Relaxed structures from a DFT study of an adlayer of C6H6 on Si-terminated C54-TiSi2(111)

They can include metastable forms and reference structures, such as a clean host or a free molecule. Learned potentials proposed many of the starting structures, and made any amorphous part.

A slab (C30H30Si48Ti24), relaxed in rev-vdW-DF2 with the first 30 atoms held:
132
Lattice="11.8869 0 0 -3.2621 11.4608 0 0 0 27.5" pbc="T T F"
Si 0.07 2.651 6
Si 6.014 2.651 6
Si 2.945 6.471 6
Si 8.889 6.471 6
Si -0.123 10.292 6
Si 5.82 10.292 6
Si 3.042 1.896 6.934
Si 8.986 1.896 6.934
Si -0.026 5.716 6.934
Si 5.917 5.716 6.934
Si 2.849 9.536 6.934
Si 8.792 9.536 6.934
Ti 5.072 0.384 7.256
Ti 11.016 0.384 7.256
Ti 2.004 4.204 7.256
Ti 7.947 4.204 7.256
Ti -1.065 8.024 7.256
Ti 4.879 8.024 7.256
Ti -0.968 3.448 8.19
Ti 4.975 3.448 8.19
Ti 1.907 7.269 8.19
Ti 7.85 7.269 8.19
Ti -1.162 11.089 8.19
Ti 4.782 11.089 8.19
Si 1.062 1.936 8.512
Si 7.005 1.936 8.512
Si 3.937 5.757 8.512
Si 9.88 5.757 8.512
Si 0.868 9.577 8.512
Si 6.812 9.577 8.512
Si 6.85 5.035 9.435
Si 3.989 1.206 9.452
Si 9.952 1.212 9.461
Si 0.927 5.022 9.47
Si -2.139 8.843 9.463
Si 3.799 8.85 9.453
Si 2.936 3.462 9.729
Si -0.145 7.262 9.739
Si 5.796 7.281 9.733
Si 2.72 11.088 9.711
Si 8.673 11.097 9.739
Si 8.839 3.449 9.754
Si -0.019 2.691 10.49
Si 2.829 6.528 10.547
Si 8.746 6.479 10.532
Si -0.254 10.345 10.536
Si 5.703 10.331 10.541
Si 5.895 2.732 10.606
Ti 7.932 1.175 11.058
Ti 4.87 5.025 11.1
Ti 1.791 8.829 11.12
Ti 7.741 8.816 11.133
Ti 2.01 1.202 11.168
Ti -1.076 4.97 11.171
Ti 4.927 0.419 11.868
Ti 10.859 0.456 11.911
Ti 1.924 4.257 11.906
Ti 7.759 4.279 11.927
Ti -1.178 8.095 11.892
Ti 4.726 8.098 11.894
Si -2.327 10.389 12.225
Si 3.633 10.399 12.23
Si 4.015 2.776 12.278
Si 0.752 6.549 12.269
Si 6.662 6.581 12.291
Si 9.581 2.663 12.55
Si 0.094 2.705 12.817
Si 3.101 6.431 12.91
Si 9.006 6.511 12.874
Si 5.966 10.231 12.912
Si -0.004 10.27 12.907
Si 6.346 2.258 13.043
H 8.056 4.246 13.972
C 8.619 3.267 14.184
H 7.92 1.222 14.596
C 7.524 2.264 14.603
H 2.147 8.865 14.656
H 2.741 3.792 14.789
H 10.545 4.027 15.084
C 9.535 3.666 15.306
H 9.3 8.772 15.358
H -2.043 11.202 15.372
C 1.678 9.292 15.547
H 0.142 7.777 15.643
C 8.535 9.501 15.636
C -3.05 10.865 15.633
C 2.192 3.641 15.724
H 1.359 5.633 15.725
H 3.079 10.932 15.676
H 5.317 5.261 15.848
H 4.394 7.571 15.797
C 11.119 0.341 15.974
H 11.355 1.406 15.974
H 2.906 1.616 15.98
C 6.96 2.576 15.951
H 7.013 8.004 15.986
C 7.253 9.07 15.982
C 0.56 8.674 16.11
C 2.208 10.447 16.128
H 5.952 2.225 16.196
C 1.42 4.677 16.252
C 6.276 10.007 16.339
C 6.579 11.371 16.337
C 2.298 2.424 16.399
H 9.083 0.642 16.625
C 9.073 3.638 16.575
H 5.281 9.668 16.634
C 4.787 5.659 16.718
C 4.273 6.956 16.694
C 7.71 3.224 16.871
C -0.027 9.206 17.259
C 1.625 10.976 17.281
H 9.723 3.944 17.398
C 0.758 4.5 17.467
C 1.63 2.246 17.612
H 5.305 0.413 17.743
H -0.908 8.731 17.696
C 3.595 7.462 17.806
H 3.189 8.474 17.787
C 0.509 10.354 17.847
H 7.311 3.426 17.867
H 4.979 3.837 17.862
C 4.607 4.863 17.851
H 0.171 5.318 17.892
H 1.697 1.291 18.138
C 0.861 3.283 18.146
H 0.055 10.767 18.75
C 3.423 6.666 18.939
C 3.924 5.363 18.959
H 0.34 3.141 19.095
H 3.772 4.732 19.837
H 2.887 7.061 19.805

A slab (C30H30Si48Ti24), relaxed in rev-vdW-DF2 with the first 30 atoms held:
132
Lattice="11.8869 0 0 -3.2621 11.4608 0 0 0 27.5" pbc="T T F"
Si 0.07 2.651 6
Si 6.014 2.651 6
Si 2.945 6.471 6
Si 8.889 6.471 6
Si -0.123 10.292 6
Si 5.82 10.292 6
Si 3.042 1.896 6.934
Si 8.986 1.896 6.934
Si -0.026 5.716 6.934
Si 5.917 5.716 6.934
Si 2.849 9.536 6.934
Si 8.792 9.536 6.934
Ti 5.072 0.384 7.256
Ti 11.016 0.384 7.256
Ti 2.004 4.204 7.256
Ti 7.947 4.204 7.256
Ti -1.065 8.024 7.256
Ti 4.879 8.024 7.256
Ti -0.968 3.448 8.19
Ti 4.975 3.448 8.19
Ti 1.907 7.269 8.19
Ti 7.85 7.269 8.19
Ti -1.162 11.089 8.19
Ti 4.782 11.089 8.19
Si 1.062 1.936 8.512
Si 7.005 1.936 8.512
Si 3.937 5.757 8.512
Si 9.88 5.757 8.512
Si 0.868 9.577 8.512
Si 6.812 9.577 8.512
Si 6.849 5.035 9.435
Si 3.988 1.205 9.452
Si 9.951 1.211 9.461
Si 0.926 5.022 9.47
Si -2.14 8.843 9.463
Si 3.799 8.85 9.453
Si 2.935 3.462 9.729
Si -0.146 7.262 9.739
Si 5.795 7.281 9.733
Si 2.719 11.088 9.71
Si 8.673 11.096 9.739
Si 8.839 3.449 9.754
Si -0.021 2.69 10.489
Si 2.828 6.527 10.546
Si 8.745 6.479 10.532
Si -0.255 10.344 10.536
Si 5.702 10.33 10.54
Si 5.895 2.732 10.605
Ti 7.93 1.173 11.057
Ti 4.87 5.024 11.1
Ti 1.79 8.828 11.12
Ti 7.74 8.815 11.133
Ti 2.009 1.201 11.168
Ti -1.077 4.969 11.171
Ti 4.925 0.418 11.867
Ti 10.857 0.455 11.911
Ti 1.922 4.255 11.906
Ti 7.758 4.279 11.927
Ti -1.179 8.095 11.892
Ti 4.725 8.098 11.894
Si -2.331 10.389 12.23
Si 3.631 10.398 12.231
Si 4.014 2.775 12.275
Si 0.749 6.549 12.271
Si 6.661 6.581 12.29
Si 9.578 2.661 12.55
Si 0.09 2.703 12.816
Si 3.099 6.431 12.908
Si 9.006 6.51 12.874
Si 5.963 10.231 12.911
Si -0.008 10.272 12.906
Si 6.344 2.257 13.039
H 8.054 4.244 13.973
C 8.616 3.262 14.184
H 7.911 1.221 14.602
C 7.517 2.263 14.601
H 2.06 8.814 14.646
H 2.68 3.787 14.723
H 10.546 4.007 15.089
C 9.531 3.658 15.308
H 9.212 8.703 15.379
H -2.117 11.129 15.412
C 1.627 9.259 15.546
H 3.07 10.864 15.625
C 2.154 3.605 15.667
H 1.29 5.583 15.732
H 0.055 7.784 15.692
C 8.449 9.435 15.657
C 8.76 10.798 15.664
H 5.224 5.228 15.805
H 4.278 7.53 15.8
H 2.907 1.587 15.857
C 6.947 2.585 15.944
C 11.045 0.277 16.005
H 11.287 1.342 16.012
H 6.915 7.946 15.987
C 7.162 9.011 15.991
C 0.508 8.672 16.143
C 2.201 10.403 16.105
H 5.936 2.239 16.185
C 1.38 4.617 16.236
C 2.298 2.376 16.311
C 6.188 9.951 16.347
C 6.5 11.313 16.355
H 9.006 0.587 16.644
C 9.062 3.638 16.574
H 5.189 9.617 16.631
C 4.711 5.613 16.692
C 4.184 6.905 16.692
C 7.694 3.237 16.864
C -0.032 9.225 17.306
C 1.666 10.951 17.272
H 9.711 3.941 17.399
C 1.666 2.161 17.537
C 0.754 4.403 17.464
H 5.382 0.379 17.717
H 4.944 3.782 17.812
C 4.564 4.804 17.82
C 3.526 7.394 17.825
H 3.11 8.403 17.824
H -0.912 8.773 17.769
H 7.29 3.448 17.856
H 0.167 5.202 17.922
C 0.552 10.36 17.873
H 1.768 1.198 18.041
C 0.896 3.174 18.113
H 0.138 10.786 18.789
C 3.904 5.288 18.949
C 3.39 6.586 18.953
H 0.405 3.004 19.074
H 3.779 4.647 19.824
H 2.874 6.968 19.836

A slab (C30H30Si48Ti24), relaxed in rev-vdW-DF2 with the first 30 atoms held:
132
Lattice="11.8869 0 0 -3.2621 11.4608 0 0 0 27.5" pbc="T T F"
Si 0.07 2.651 6
Si 6.014 2.651 6
Si 2.945 6.471 6
Si 8.889 6.471 6
Si -0.123 10.292 6
Si 5.82 10.292 6
Si 3.042 1.896 6.934
Si 8.986 1.896 6.934
Si -0.026 5.716 6.934
Si 5.917 5.716 6.934
Si 2.849 9.536 6.934
Si 8.792 9.536 6.934
Ti 5.072 0.384 7.256
Ti 11.016 0.384 7.256
Ti 2.004 4.204 7.256
Ti 7.947 4.204 7.256
Ti -1.065 8.024 7.256
Ti 4.879 8.024 7.256
Ti -0.968 3.448 8.19
Ti 4.975 3.448 8.19
Ti 1.907 7.269 8.19
Ti 7.85 7.269 8.19
Ti -1.162 11.089 8.19
Ti 4.782 11.089 8.19
Si 1.062 1.936 8.512
Si 7.005 1.936 8.512
Si 3.937 5.757 8.512
Si 9.88 5.757 8.512
Si 0.868 9.577 8.512
Si 6.812 9.577 8.512
Si 6.85 5.034 9.437
Si 3.989 1.204 9.452
Si 9.952 1.212 9.461
Si 0.926 5.021 9.471
Si -2.139 8.843 9.464
Si 3.799 8.85 9.453
Si 2.936 3.461 9.728
Si -0.145 7.263 9.74
Si 5.796 7.281 9.732
Si 2.721 11.088 9.71
Si 8.675 11.095 9.739
Si 8.839 3.451 9.757
Si -0.019 2.69 10.493
Si 2.829 6.528 10.541
Si 8.746 6.479 10.534
Si -0.253 10.342 10.538
Si 5.701 10.333 10.539
Si 5.896 2.731 10.606
Ti 7.934 1.176 11.057
Ti 4.868 5.024 11.099
Ti 1.793 8.828 11.122
Ti 7.741 8.816 11.133
Ti 2.01 1.2 11.167
Ti -1.077 4.969 11.173
Ti 4.926 0.416 11.866
Ti 10.858 0.458 11.905
Ti 1.922 4.255 11.903
Ti 7.757 4.272 11.936
Ti -1.18 8.095 11.893
Ti 4.729 8.1 11.893
Si -2.331 10.391 12.236
Si 3.639 10.401 12.231
Si 4.012 2.773 12.273
Si 0.747 6.548 12.271
Si 6.666 6.579 12.283
Si 9.583 2.661 12.564
Si 0.095 2.702 12.823
Si 3.097 6.434 12.898
Si 9.009 6.502 12.877
Si 5.976 10.232 12.912
Si -0.004 10.27 12.908
Si 6.339 2.254 13.041
H 8.057 4.219 14.014
C 8.611 3.233 14.213
H 7.927 1.171 14.519
C 7.521 2.208 14.591
H 2.244 8.86 14.669
H 2.763 3.858 14.766
H 10.524 3.981 15.138
H -2.233 8.934 15.249
C 9.527 3.583 15.351
H 5.506 5.508 15.509
H 7.376 7.972 15.53
C 8.819 9.58 15.532
C 1.821 9.247 15.6
H -1.861 11.374 15.597
C 2.301 3.631 15.732
H 0.229 7.79 15.656
C 7.544 9.038 15.69
C -2.86 10.948 15.722
H 1.109 5.431 15.754
H 3.29 10.82 15.782
H 3.362 1.761 15.958
C 6.973 2.422 15.964
H 3.354 6.673 15.972
C 11.221 0.314 16.08
C 6.474 9.86 16.061
H 11.383 1.383 16.23
H 5.97 2.055 16.2
C 0.697 8.639 16.163
H 5.485 9.422 16.215
C 2.413 10.344 16.23
C 1.38 4.519 16.291
C 6.684 11.229 16.26
C 2.65 2.46 16.407
C 5.38 6.084 16.431
H 9.117 0.415 16.558
C 9.091 3.45 16.623
C 4.172 6.733 16.692
C 7.739 2.996 16.917
H 7.378 5.679 17.139
C 6.428 6.174 17.35
C 0.166 9.124 17.36
C 1.885 10.827 17.429
H 9.754 3.707 17.453
C 0.819 4.244 17.539
C 2.081 2.182 17.651
H -0.72 8.656 17.795
H 5.614 0.219 17.927
H 7.353 3.117 17.932
C 4.003 7.458 17.874
H 0.113 4.948 17.986
C 0.764 10.214 17.995
H 3.055 7.962 18.072
H 2.344 1.261 18.175
C 1.17 3.075 18.219
C 6.264 6.904 18.528
C 5.05 7.541 18.793
H 0.356 10.587 18.936
H 0.73 2.857 19.193
H 7.088 6.981 19.24
H 4.922 8.112 19.715

A slab (C30H30Si48Ti24), relaxed in rev-vdW-DF2 with the first 30 atoms held:
132
Lattice="11.8869 0 0 -3.2621 11.4608 0 0 0 27.5" pbc="T T F"
Si 0.07 2.651 6
Si 6.014 2.651 6
Si 2.945 6.471 6
Si 8.889 6.471 6
Si -0.123 10.292 6
Si 5.82 10.292 6
Si 3.042 1.896 6.934
Si 8.986 1.896 6.934
Si -0.026 5.716 6.934
Si 5.917 5.716 6.934
Si 2.849 9.536 6.934
Si 8.792 9.536 6.934
Ti 5.072 0.384 7.256
Ti 11.016 0.384 7.256
Ti 2.004 4.204 7.256
Ti 7.947 4.204 7.256
Ti -1.065 8.024 7.256
Ti 4.879 8.024 7.256
Ti -0.968 3.448 8.19
Ti 4.975 3.448 8.19
Ti 1.907 7.269 8.19
Ti 7.85 7.269 8.19
Ti -1.162 11.089 8.19
Ti 4.782 11.089 8.19
Si 1.062 1.936 8.512
Si 7.005 1.936 8.512
Si 3.937 5.757 8.512
Si 9.88 5.757 8.512
Si 0.868 9.577 8.512
Si 6.812 9.577 8.512
Si 6.849 5.033 9.437
Si 3.99 1.204 9.454
Si 9.952 1.211 9.461
Si 0.926 5.02 9.47
Si -2.14 8.843 9.463
Si 3.798 8.852 9.452
Si 2.936 3.459 9.73
Si -0.145 7.264 9.741
Si 5.794 7.281 9.725
Si 2.721 11.089 9.715
Si 8.675 11.095 9.739
Si 8.837 3.45 9.756
Si -0.019 2.689 10.493
Si 2.824 6.527 10.53
Si 8.751 6.481 10.534
Si -0.251 10.34 10.535
Si 5.702 10.331 10.538
Si 5.895 2.731 10.614
Ti 7.934 1.174 11.059
Ti 4.862 5.025 11.097
Ti 1.794 8.825 11.128
Ti 7.742 8.816 11.133
Ti 2.011 1.197 11.169
Ti -1.076 4.969 11.169
Ti 4.93 0.419 11.873
Ti 10.86 0.456 11.907
Ti 1.921 4.257 11.903
Ti 7.757 4.264 11.941
Ti -1.186 8.094 11.893
Ti 4.725 8.099 11.885
Si -2.332 10.389 12.236
Si 3.631 10.396 12.246
Si 4.01 2.777 12.278
Si 0.735 6.547 12.28
Si 6.67 6.576 12.252
Si 9.598 2.671 12.542
Si 0.107 2.695 12.823
Si 3.076 6.446 12.887
Si 9.003 6.502 12.879
Si 5.971 10.227 12.906
Si -0.004 10.27 12.897
Si 6.343 2.254 13.061
H 8.051 4.212 14.004
C 8.628 3.239 14.197
H 7.983 1.154 14.444
C 7.572 2.182 14.586
H 2.528 4.105 14.87
H 5.326 6.872 14.871
H 10.522 4.08 15.065
C 9.562 3.614 15.309
H 3.692 1.977 15.424
H -2.238 8.763 15.379
H -1.77 11.217 15.434
H 2.424 10.546 15.503
H 0.309 9.245 15.554
C 8.851 9.47 15.625
C -2.776 10.843 15.641
C 2.28 3.571 15.793
C 4.904 6.574 15.835
H 3.375 8.099 15.802
C 11.351 0.285 15.945
H 7.365 7.923 15.901
C 7.57 8.996 15.909
H -0.329 1.357 15.971
C 7.097 2.309 15.994
C 2.949 2.388 16.115
H 6.307 4.955 16.116
C 6.545 9.898 16.214
C 6.806 11.272 16.234
H 6.131 1.874 16.268
H 0.809 5.027 16.414
C 3.813 7.268 16.36
H 9.273 0.518 16.482
C 5.46 5.503 16.534
H 5.546 9.523 16.451
C 0.76 9.586 16.491
C 1.953 10.311 16.463
C 9.188 3.429 16.594
C 1.32 4.093 16.662
C 7.882 2.883 16.932
C 2.668 1.731 17.314
H 9.867 3.708 17.403
H 3.189 0.805 17.567
C 3.285 6.901 17.599
H 3.483 11.282 17.64
H -0.799 8.742 17.726
C 0.143 9.294 17.71
C 2.543 10.726 17.659
C 4.923 5.127 17.767
C 1.035 3.433 17.859
H 7.55 2.931 17.972
H 2.435 7.448 18.011
C 1.71 2.255 18.186
H 5.344 4.277 18.308
C 3.842 5.829 18.301
H 0.292 3.844 18.546
C 0.729 9.719 18.904
C 1.931 10.429 18.879
H 1.485 1.737 19.12
H 3.42 5.53 19.262
H 2.394 10.753 19.813
H 0.247 9.494 19.858

A slab (C30H30Si48Ti24), relaxed in rev-vdW-DF2 with the first 30 atoms held:
132
Lattice="11.8869 0 0 -3.2621 11.4608 0 0 0 27.5" pbc="T T F"
Si 0.07 2.651 6
Si 6.014 2.651 6
Si 2.945 6.471 6
Si 8.889 6.471 6
Si -0.123 10.292 6
Si 5.82 10.292 6
Si 3.042 1.896 6.934
Si 8.986 1.896 6.934
Si -0.026 5.716 6.934
Si 5.917 5.716 6.934
Si 2.849 9.536 6.934
Si 8.792 9.536 6.934
Ti 5.072 0.384 7.256
Ti 11.016 0.384 7.256
Ti 2.004 4.204 7.256
Ti 7.947 4.204 7.256
Ti -1.065 8.024 7.256
Ti 4.879 8.024 7.256
Ti -0.968 3.448 8.19
Ti 4.975 3.448 8.19
Ti 1.907 7.269 8.19
Ti 7.85 7.269 8.19
Ti -1.162 11.089 8.19
Ti 4.782 11.089 8.19
Si 1.062 1.936 8.512
Si 7.005 1.936 8.512
Si 3.937 5.757 8.512
Si 9.88 5.757 8.512
Si 0.868 9.577 8.512
Si 6.812 9.577 8.512
Si 6.848 5.036 9.436
Si 3.99 1.204 9.454
Si 9.95 1.212 9.462
Si 0.924 5.021 9.471
Si -2.14 8.845 9.462
Si 3.799 8.853 9.453
Si 2.935 3.46 9.73
Si -0.146 7.265 9.741
Si 5.796 7.283 9.727
Si 2.721 11.089 9.717
Si 8.673 11.097 9.739
Si 8.838 3.45 9.756
Si -0.02 2.689 10.491
Si 2.823 6.526 10.525
Si 8.748 6.483 10.533
Si -0.25 10.342 10.54
Si 5.703 10.333 10.542
Si 5.895 2.733 10.61
Ti 7.932 1.177 11.063
Ti 4.864 5.027 11.102
Ti 1.795 8.825 11.129
Ti 7.742 8.819 11.132
Ti 2.011 1.2 11.17
Ti -1.08 4.968 11.171
Ti 4.929 0.419 11.875
Ti 10.86 0.461 11.909
Ti 1.921 4.258 11.905
Ti 7.757 4.276 11.931
Ti -1.188 8.097 11.893
Ti 4.727 8.104 11.885
Si -2.328 10.393 12.228
Si 4.013 2.777 12.278
Si 0.73 6.548 12.281
Si 6.666 6.581 12.263
Si 3.629 10.398 12.252
Si 9.58 2.664 12.561
Si 0.092 2.708 12.819
Si 3.068 6.46 12.878
Si 9.002 6.508 12.878
Si 5.968 10.237 12.913
Si 0.002 10.262 12.904
Si 6.344 2.257 13.052
H 8.043 4.239 13.977
C 8.614 3.266 14.196
H 7.919 1.213 14.596
C 7.524 2.255 14.615
H 2.658 4.121 14.726
H 5.189 7.128 14.918
H 10.527 4.055 15.088
C 9.525 3.679 15.316
H -2.37 8.957 15.36
H -1.898 11.413 15.374
H 3.547 1.973 15.599
C 8.737 9.667 15.649
H 2.219 10.93 15.609
C -2.888 11.04 15.645
C 2.293 3.731 15.682
H 3.267 8.479 15.739
H 0.067 9.7 15.73
C 4.721 6.886 15.876
C 11.259 0.484 16.006
H -0.418 1.555 16.017
C 6.971 2.546 15.971
H 0.949 5.389 16.013
H 7.265 8.125 16.013
C 7.472 9.198 16.009
H 5.974 2.177 16.229
C 2.812 2.536 16.183
H 6.03 5.211 16.254
C 3.649 7.65 16.341
C 9.995 0.014 16.373
C 1.34 4.447 16.407
C 6.469 10.102 16.372
C 9.07 3.64 16.588
C 5.202 5.815 16.629
C 1.77 10.715 16.584
H 9.218 0.724 16.665
H 5.484 9.729 16.664
C 0.557 10.028 16.651
C 7.718 3.196 16.891
C 2.39 2.061 17.425
H 9.72 3.956 17.408
C 0.914 3.968 17.647
C 3.07 7.357 17.577
H 6.622 0.189 17.712
H 2.794 1.126 17.819
C 2.406 11.119 17.76
H 7.322 3.37 17.895
C 4.615 5.514 17.859
H 2.237 7.959 17.944
H -0.988 9.233 17.934
C -0.031 9.757 17.889
C 1.44 2.779 18.157
H 0.181 4.532 18.228
C 3.556 6.289 18.335
H 4.977 4.666 18.445
C 1.823 10.845 18.999
H 1.106 2.404 19.127
C 0.603 10.168 19.063
H 3.095 6.048 19.295
H 2.321 11.161 19.917
H 0.145 9.959 20.032

A slab (C30H30Si48Ti24), relaxed in rev-vdW-DF2 with the first 30 atoms held:
132
Lattice="11.8869 0 0 -3.2621 11.4608 0 0 0 27.5" pbc="T T F"
Si 0.07 2.651 6
Si 6.014 2.651 6
Si 2.945 6.471 6
Si 8.889 6.471 6
Si -0.123 10.292 6
Si 5.82 10.292 6
Si 3.042 1.896 6.934
Si 8.986 1.896 6.934
Si -0.026 5.716 6.934
Si 5.917 5.716 6.934
Si 2.849 9.536 6.934
Si 8.792 9.536 6.934
Ti 5.072 0.384 7.256
Ti 11.016 0.384 7.256
Ti 2.004 4.204 7.256
Ti 7.947 4.204 7.256
Ti -1.065 8.024 7.256
Ti 4.879 8.024 7.256
Ti -0.968 3.448 8.19
Ti 4.975 3.448 8.19
Ti 1.907 7.269 8.19
Ti 7.85 7.269 8.19
Ti -1.162 11.089 8.19
Ti 4.782 11.089 8.19
Si 1.062 1.936 8.512
Si 7.005 1.936 8.512
Si 3.937 5.757 8.512
Si 9.88 5.757 8.512
Si 0.868 9.577 8.512
Si 6.812 9.577 8.512
Si 6.847 5.035 9.435
Si 3.99 1.204 9.453
Si 9.954 1.211 9.463
Si 0.929 5.021 9.472
Si -2.14 8.841 9.463
Si 3.798 8.851 9.453
Si 2.938 3.461 9.73
Si -0.146 7.263 9.739
Si 5.798 7.283 9.736
Si 2.721 11.088 9.714
Si 8.676 11.094 9.743
Si 8.838 3.449 9.755
Si -0.017 2.689 10.494
Si 2.829 6.532 10.542
Si 8.742 6.476 10.523
Si -0.254 10.341 10.536
Si 5.702 10.332 10.541
Si 5.894 2.731 10.611
Ti 7.933 1.177 11.058
Ti 4.867 5.025 11.098
Ti 1.792 8.83 11.123
Ti 7.74 8.812 11.135
Ti 2.011 1.198 11.167
Ti -1.077 4.969 11.17
Ti 4.926 0.417 11.871
Ti 10.857 0.463 11.905
Ti 1.924 4.255 11.903
Ti 7.754 4.275 11.929
Ti -1.183 8.097 11.894
Ti 4.723 8.1 11.896
Si -2.345 10.387 12.246
Si 3.632 10.4 12.247
Si 4.019 2.778 12.282
Si 0.749 6.552 12.267
Si 6.658 6.576 12.29
Si 9.579 2.665 12.562
Si 0.093 2.716 12.824
Si 3.1 6.422 12.904
Si 9.001 6.509 12.86
Si 5.969 10.235 12.91
Si -0.021 10.284 12.905
Si 6.356 2.238 13.052
H 8.032 4.227 13.984
C 8.612 3.259 14.205
H 7.945 1.197 14.602
C 7.533 2.235 14.618
H 1.722 8.884 14.686
H 1.212 0.309 14.948
H 3.392 3.436 15.112
H 10.515 4.061 15.108
C 9.516 3.67 15.331
H 1.651 5.174 15.444
H 11.076 1.591 15.618
H 2.478 11.07 15.589
H 8.562 7.994 15.729
C 1.569 9.119 15.743
H 7.671 5.67 15.845
C 7.489 7.819 15.842
C 0.731 0.104 15.908
C 6.988 6.518 15.902
C 6.619 8.907 15.938
H 7.016 9.923 15.912
C 6.969 2.518 15.973
C 2.786 3.432 16.023
H 5.229 5.278 16.114
C 5.616 6.299 16.059
C 5.248 8.688 16.101
H 5.97 2.147 16.222
C 1.805 4.408 16.209
H 0.598 7.241 16.168
C 4.745 7.386 16.161
H 4.567 9.538 16.189
C 11.486 0.829 16.284
H 3.674 7.221 16.302
C 2.009 10.341 16.257
H -1.118 10.029 16.469
C 9.061 3.613 16.602
C 0.955 8.188 16.581
H 3.719 1.656 16.83
C -2.006 10.594 16.762
C 7.708 3.166 16.901
C 2.979 2.443 16.989
H 9.708 3.926 17.426
C 1.025 4.4 17.368
C 10.88 0.59 17.519
H 0.256 5.163 17.515
C 1.852 10.623 17.615
H 9.992 1.159 17.806
H 7.304 3.344 17.901
C 0.798 8.468 17.94
H 5.471 0.111 18.022
C -2.613 10.354 17.997
C 2.202 2.437 18.149
C 1.226 3.416 18.338
C 8.144 11.082 18.376
C 1.25 9.684 18.456
H 0.326 7.736 18.599
H -2.204 9.591 18.663
H 2.339 1.649 18.892
H 0.61 3.403 19.24
H 7.666 10.887 19.338
H 1.132 9.902 19.52

A slab (C36H36Si48Ti24), relaxed in rev-vdW-DF2 with the first 30 atoms held:
144
Lattice="11.8869 0 0 -3.2621 11.4608 0 0 0 27.5" pbc="T T F"
Si 0.07 2.651 6
Si 6.014 2.651 6
Si 2.945 6.471 6
Si 8.889 6.471 6
Si -0.123 10.292 6
Si 5.82 10.292 6
Si 3.042 1.896 6.934
Si 8.986 1.896 6.934
Si -0.026 5.716 6.934
Si 5.917 5.716 6.934
Si 2.849 9.536 6.934
Si 8.792 9.536 6.934
Ti 5.072 0.384 7.256
Ti 11.016 0.384 7.256
Ti 2.004 4.204 7.256
Ti 7.947 4.204 7.256
Ti -1.065 8.024 7.256
Ti 4.879 8.024 7.256
Ti -0.968 3.448 8.19
Ti 4.975 3.448 8.19
Ti 1.907 7.269 8.19
Ti 7.85 7.269 8.19
Ti -1.162 11.089 8.19
Ti 4.782 11.089 8.19
Si 1.062 1.936 8.512
Si 7.005 1.936 8.512
Si 3.937 5.757 8.512
Si 9.88 5.757 8.512
Si 0.868 9.577 8.512
Si 6.812 9.577 8.512
Si 3.999 1.191 9.449
Si 6.874 5.011 9.449
Si -2.138 8.831 9.449
Si 9.954 1.202 9.475
Si 0.942 5.022 9.475
Si 3.817 8.843 9.475
Si 2.919 3.396 9.712
Si 8.834 3.447 9.746
Si 5.794 7.216 9.711
Si -0.177 7.267 9.746
Si 8.669 11.037 9.712
Si 2.697 11.088 9.746
Si -0.083 2.676 10.46
Si 2.793 6.497 10.46
Si 5.668 10.317 10.46
Si 5.889 2.597 10.697
Si 8.764 6.417 10.697
Si -0.248 10.237 10.697
Ti 1.902 1.14 10.923
Ti 4.777 4.96 10.922
Ti 7.652 8.78 10.922
Ti 7.972 1.12 11.122
Ti -1.04 4.94 11.122
Ti 1.835 8.761 11.122
Ti 4.785 0.45 11.881
Ti 11.162 0.509 11.925
Ti 2.151 4.33 11.925
Ti 7.66 4.27 11.881
Ti -1.352 8.091 11.881
Ti 5.025 8.15 11.924
Si 9.535 2.671 12.606
Si 0.523 6.491 12.606
Si 3.398 10.312 12.607
Si 4.709 3.127 12.729
Si 7.583 6.947 12.728
Si -1.429 10.768 12.728
Si 0.277 2.863 12.818
Si 3.151 6.684 12.819
Si 6.025 10.503 12.819
Si 2.72 2.047 13.157
Si 5.594 5.868 13.157
Si 8.469 9.688 13.157
H 6.856 3.518 13.923
H 9.731 7.337 13.921
H 0.719 11.157 13.922
C 5.779 3.458 14.308
C 8.654 7.277 14.307
C -0.359 11.098 14.308
H 8.253 0.499 14.407
H -0.759 4.319 14.406
H 2.115 8.14 14.406
H 10.406 1.34 14.503
C 10.101 2.42 14.481
H 1.394 5.161 14.504
C 1.089 6.241 14.482
H 4.267 8.982 14.506
C 3.963 10.063 14.483
C -0.503 3.244 14.57
C 2.372 7.066 14.571
C 5.247 10.886 14.571
C 2.455 1.035 14.778
C 5.329 4.856 14.778
C 8.204 8.674 14.778
H 1.344 1.011 14.89
H 4.218 4.831 14.89
H 7.093 8.65 14.89
H 5.75 1.387 15.165
H 8.624 5.205 15.162
H -0.389 9.026 15.164
C 5.792 2.452 15.407
C 8.667 6.271 15.405
C -0.346 10.092 15.406
H 8.15 2.525 15.604
H -0.862 6.346 15.605
H 2.012 10.171 15.607
C 9.231 2.651 15.67
C 0.219 6.472 15.671
C 3.093 10.295 15.672
C 0.159 3.124 15.899
C 3.033 6.946 15.899
C 5.908 10.765 15.9
H 1.23 3.308 16.005
H 4.104 7.13 16.005
H 6.979 10.948 16.005
C 3.013 1.404 16.117
C 5.887 5.226 16.117
C 8.762 9.043 16.117
H 3.147 2.453 16.382
H 6.019 6.275 16.382
H 8.895 10.092 16.383
C 5.948 2.855 16.689
C 8.822 6.673 16.688
C -0.19 10.495 16.689
C 9.82 2.873 16.869
C 0.808 6.695 16.87
C 3.683 10.517 16.871
C 3.257 0.432 17.023
C -0.621 2.952 16.992
C 6.132 4.253 17.024
C 2.253 6.774 16.993
C 9.007 8.07 17.023
C 5.129 10.594 16.994
H 5.984 2.107 17.486
H 8.859 5.923 17.484
H -0.154 9.746 17.486
H 9.206 2.964 17.77
H 0.194 6.786 17.771
H 3.07 10.609 17.772
H 3.596 0.693 18.029
H -0.17 2.939 17.988
H 6.471 4.515 18.029
H 2.704 6.762 17.989
H 9.346 8.331 18.029
H 5.58 10.581 17.989
